Relaxed structures: I4/mmm In(001) on Pm-3n Mo3Ga(100)

9 cells of In(001) on 4 of Mo3Ga(100), with [010] along [010]; the film is strained by −0.5% and −0.5% in the plane and +1.5% along its normal. The learned potential PET-MAD placed the film on the substrate, for up to three pairs of terminations. DFT then relaxed up to 6 Å on each side of the interface, with the rest of the substrate held and the rest of the film rigid, and the same atoms of each slab alone.

The interface (Ga20In45Mo60), relaxed in r2SCAN+rVV10:
125
Lattice="9.8703 0 0 0 9.8703 0 0 0 35.84" pbc="T T F"
Ga 2.462 2.466 6.79
Ga 7.397 2.466 6.79
Ga 2.462 7.401 6.79
Ga 7.397 7.401 6.79
Mo 3.706 0 7.141
Mo 8.641 0 7.141
Mo 1.228 4.93 7.141
Mo 3.706 4.935 7.141
Mo 6.163 4.93 7.141
Mo 8.641 4.935 7.141
Mo 1.228 9.865 7.141
Mo 6.163 9.865 7.141
Mo 4.932 2.465 8
Mo 9.868 2.465 8
Mo 4.932 7.4 8
Mo 9.868 7.4 8
Mo 2.467 1.244 9.335
Mo 7.402 1.244 9.335
Mo 2.468 3.691 9.334
Mo 7.403 3.691 9.334
Mo 2.467 6.18 9.335
Mo 7.402 6.18 9.335
Mo 2.468 8.626 9.334
Mo 7.403 8.626 9.334
Ga 0.001 -0.001 9.434
Ga 4.936 -0.001 9.434
Ga 0.001 4.935 9.434
Ga 4.936 4.935 9.434
Mo -0.001 2.467 10.547
Mo 4.935 2.467 10.547
Mo -0.001 7.403 10.547
Mo 4.935 7.403 10.547
Mo 1.234 0 11.796
Mo 3.701 0 11.796
Mo 6.169 0 11.796
Mo 8.636 0 11.796
Ga 2.468 2.468 11.796
Ga 7.403 2.468 11.796
Mo 1.234 4.935 11.796
Mo 3.701 4.935 11.796
Mo 6.169 4.935 11.796
Mo 8.636 4.935 11.796
Ga 2.468 7.403 11.796
Ga 7.403 7.403 11.796
Mo 0.001 2.471 13.027
Mo 4.937 2.475 13.04
Mo 0.001 7.396 13.035
Mo 4.937 7.394 13.043
Mo 2.471 1.231 14.242
Mo 7.4 1.238 14.232
Mo 7.402 8.633 14.237
Ga 0.002 9.867 14.228
Ga 4.938 9.868 14.243
Mo 2.47 3.701 14.266
Mo 7.401 3.705 14.268
Ga 4.933 4.935 14.278
Ga 9.869 4.937 14.262
Mo 2.47 6.163 14.262
Mo 7.4 6.17 14.277
Mo 2.471 8.637 14.252
Mo 4.94 2.473 15.532
Mo 9.867 2.471 15.486
Mo 4.945 7.396 15.543
Mo 9.865 7.399 15.504
Mo 8.636 0.014 16.631
Mo 6.183 0.011 16.662
Ga 2.474 2.402 16.679
Ga 7.391 2.426 16.699
Mo 1.213 4.915 16.745
Mo 6.193 4.936 16.74
Ga 2.477 7.4 16.68
Ga 7.398 7.463 16.724
Mo 1.23 9.865 16.677
Mo 3.716 9.864 16.692
Mo 3.7 4.921 16.756
Mo 8.656 4.931 16.759
Mo 9.85 2.473 17.883
Mo 0.029 7.47 17.921
Mo 4.939 2.459 17.976
Mo 4.902 7.42 17.992
In 2.452 9.12 19.137
In 2.365 3.261 19.189
In 7.481 3.367 19.229
In 2.235 6.168 19.212
In 7.548 6.44 19.215
In 9.056 0.024 19.383
In 5.56 9.857 19.392
In 4.976 4.954 19.475
In 0.069 2.456 20.893
In 0.057 7.471 20.994
In 4.125 1.94 21.133
In 4.02 7.702 21.381
In 6.986 8.233 21.685
In 7.117 1.482 21.778
In 1.675 0.146 21.894
In 1.636 4.929 22.032
In 8.252 4.873 21.995
In 4.991 4.674 22.34
In 0.047 3.09 24.4
In 3.337 3.09 24.4
In 6.628 3.09 24.4
In 0.047 6.38 24.4
In 3.337 6.38 24.4
In 6.628 6.38 24.4
In 0.047 9.67 24.4
In 3.337 9.67 24.4
In 6.628 9.67 24.4
In 1.692 1.436 26.759
In 4.982 1.436 26.759
In 8.272 1.436 26.759
In 1.692 4.726 26.759
In 4.982 4.726 26.759
In 8.272 4.726 26.759
In 1.692 8.016 26.759
In 4.982 8.016 26.759
In 8.272 8.016 26.759
In 0.047 3.085 29.135
In 3.337 3.085 29.135
In 6.628 3.085 29.135
In 0.047 6.375 29.135
In 3.337 6.375 29.135
In 6.628 6.375 29.135
In 0.047 9.665 29.135
In 3.337 9.665 29.135
In 6.628 9.665 29.135

The strained slab of I4/mmm In(001) alone (In45), relaxed in r2SCAN+rVV10:
45
Lattice="9.8703 0 0 0 9.8703 0 0 0 23.04" pbc="T T F"
In 0.303 3.094 6.481
In 3.593 3.094 6.481
In 6.883 3.094 6.481
In 0.303 6.384 6.481
In 3.593 6.384 6.481
In 6.883 6.384 6.481
In 0.303 9.674 6.481
In 3.593 9.674 6.481
In 6.883 9.674 6.481
In 1.949 1.449 9.027
In 5.239 1.449 9.027
In 8.529 1.449 9.027
In 1.949 4.739 9.027
In 5.239 4.739 9.027
In 8.529 4.739 9.027
In 1.949 8.029 9.027
In 5.239 8.029 9.027
In 8.529 8.029 9.027
In 0.305 3.094 11.52
In 3.595 3.094 11.52
In 6.885 3.094 11.52
In 0.305 6.384 11.52
In 3.595 6.384 11.52
In 6.885 6.384 11.52
In 0.305 9.674 11.52
In 3.595 9.674 11.52
In 6.885 9.674 11.52
In 1.95 1.44 13.879
In 5.24 1.44 13.879
In 8.53 1.44 13.879
In 1.95 4.731 13.879
In 5.24 4.731 13.879
In 8.53 4.731 13.879
In 1.95 8.021 13.879
In 5.24 8.021 13.879
In 8.53 8.021 13.879
In 0.305 3.09 16.255
In 3.595 3.09 16.255
In 6.885 3.09 16.255
In 0.305 6.38 16.255
In 3.595 6.38 16.255
In 6.885 6.38 16.255
In 0.305 9.67 16.255
In 3.595 9.67 16.255
In 6.885 9.67 16.255

The interface (Ga20In45Mo60), relaxed in r2SCAN+rVV10:
125
Lattice="9.8703 0 0 0 9.8703 0 0 0 35.84" pbc="T T F"
Mo 4.912 2.463 6.612
Mo 9.847 2.463 6.612
Mo 4.912 7.398 6.612
Mo 9.847 7.398 6.612
Ga 0.001 -0.001 7.633
Ga 4.936 -0.001 7.633
Ga 0.001 4.934 7.633
Ga 4.936 4.934 7.633
Mo 2.471 1.248 7.779
Mo 7.407 1.248 7.779
Mo 2.471 3.688 7.777
Mo 7.407 3.688 7.777
Mo 2.471 6.183 7.779
Mo 7.407 6.183 7.779
Mo 2.471 8.624 7.777
Mo 7.407 8.624 7.777
Mo 0.002 2.469 8.908
Mo 4.938 2.469 8.908
Mo 0.002 7.404 8.908
Mo 4.938 7.404 8.908
Mo 1.227 0.002 10.157
Mo 3.708 0.001 10.154
Mo 6.162 0.002 10.157
Mo 8.643 0.001 10.154
Ga 2.47 2.469 10.199
Ga 7.406 2.469 10.199
Mo 1.227 4.937 10.157
Mo 3.708 4.936 10.154
Mo 6.162 4.937 10.157
Mo 8.643 4.936 10.154
Ga 2.47 7.404 10.199
Ga 7.406 7.404 10.199
Mo 0.002 2.467 11.426
Mo 4.937 2.467 11.426
Mo 0.002 7.402 11.426
Mo 4.937 7.402 11.426
Ga 0 0 12.63
Ga 4.935 0 12.63
Mo 2.468 1.234 12.63
Mo 7.403 1.234 12.63
Mo 2.468 3.701 12.63
Mo 7.403 3.701 12.63
Ga 0 4.935 12.63
Ga 4.935 4.935 12.63
Mo 2.468 6.169 12.63
Mo 7.403 6.169 12.63
Mo 2.468 8.636 12.63
Mo 7.403 8.636 12.63
Mo 4.944 2.467 13.896
Mo 9.863 2.467 13.896
Mo 4.941 7.404 13.91
Mo 9.866 7.404 13.91
Ga 2.469 2.475 15.044
Ga 7.404 2.459 15.082
Mo 1.238 4.94 15.076
Mo 3.7 4.94 15.077
Mo 6.172 4.936 15.081
Mo 8.636 4.936 15.081
Ga 2.469 7.4 15.087
Ga 7.404 7.409 15.09
Mo 1.236 9.866 15.089
Mo 3.701 9.866 15.089
Mo 6.173 9.869 15.117
Mo 8.635 9.869 15.118
Mo 4.944 2.457 16.36
Mo 9.864 2.456 16.361
Mo 0.013 7.408 16.394
Mo 4.924 7.408 16.395
Mo 2.47 1.214 17.437
Mo 2.47 3.698 17.478
Mo 7.405 3.697 17.502
Ga 0.01 4.938 17.466
Ga 4.929 4.939 17.466
Mo 7.405 6.12 17.48
Mo 2.469 6.155 17.54
Mo 2.469 8.643 17.522
Ga 0.019 9.866 17.528
Ga 4.919 9.866 17.525
Mo 7.404 1.221 17.576
Mo 7.404 8.644 17.555
In 4.91 2.616 19.148
In 0.038 2.617 19.15
In 5.277 7.247 19.221
In 9.539 7.249 19.218
In 2.482 0.461 20.139
In 2.482 4.385 20.224
In 7.41 4.692 20.228
In 6.025 0.146 20.263
In 8.815 0.145 20.278
In 2.475 7.289 20.306
In 7.422 7.539 21.847
In 0.119 5.589 21.956
In 4.842 5.59 21.963
In 0.89 2.419 22.144
In 4.096 2.411 22.141
In 7.425 2.369 22.198
In 0.764 8.855 22.348
In 4.224 8.853 22.341
In 2.495 0.664 24.56
In 5.785 0.664 24.56
In 9.076 0.664 24.56
In 2.495 3.954 24.56
In 5.785 3.954 24.56
In 9.076 3.954 24.56
In 2.495 7.244 24.56
In 5.785 7.244 24.56
In 9.076 7.244 24.56
In 0.85 2.3 26.919
In 4.14 2.3 26.919
In 7.43 2.3 26.919
In 0.85 5.591 26.919
In 4.14 5.591 26.919
In 7.43 5.591 26.919
In 0.85 8.881 26.919
In 4.14 8.881 26.919
In 7.43 8.881 26.919
In 2.496 0.66 29.296
In 5.786 0.66 29.296
In 9.076 0.66 29.296
In 2.496 3.95 29.296
In 5.786 3.95 29.296
In 9.076 3.95 29.296
In 2.496 7.24 29.296
In 5.786 7.24 29.296
In 9.076 7.24 29.296
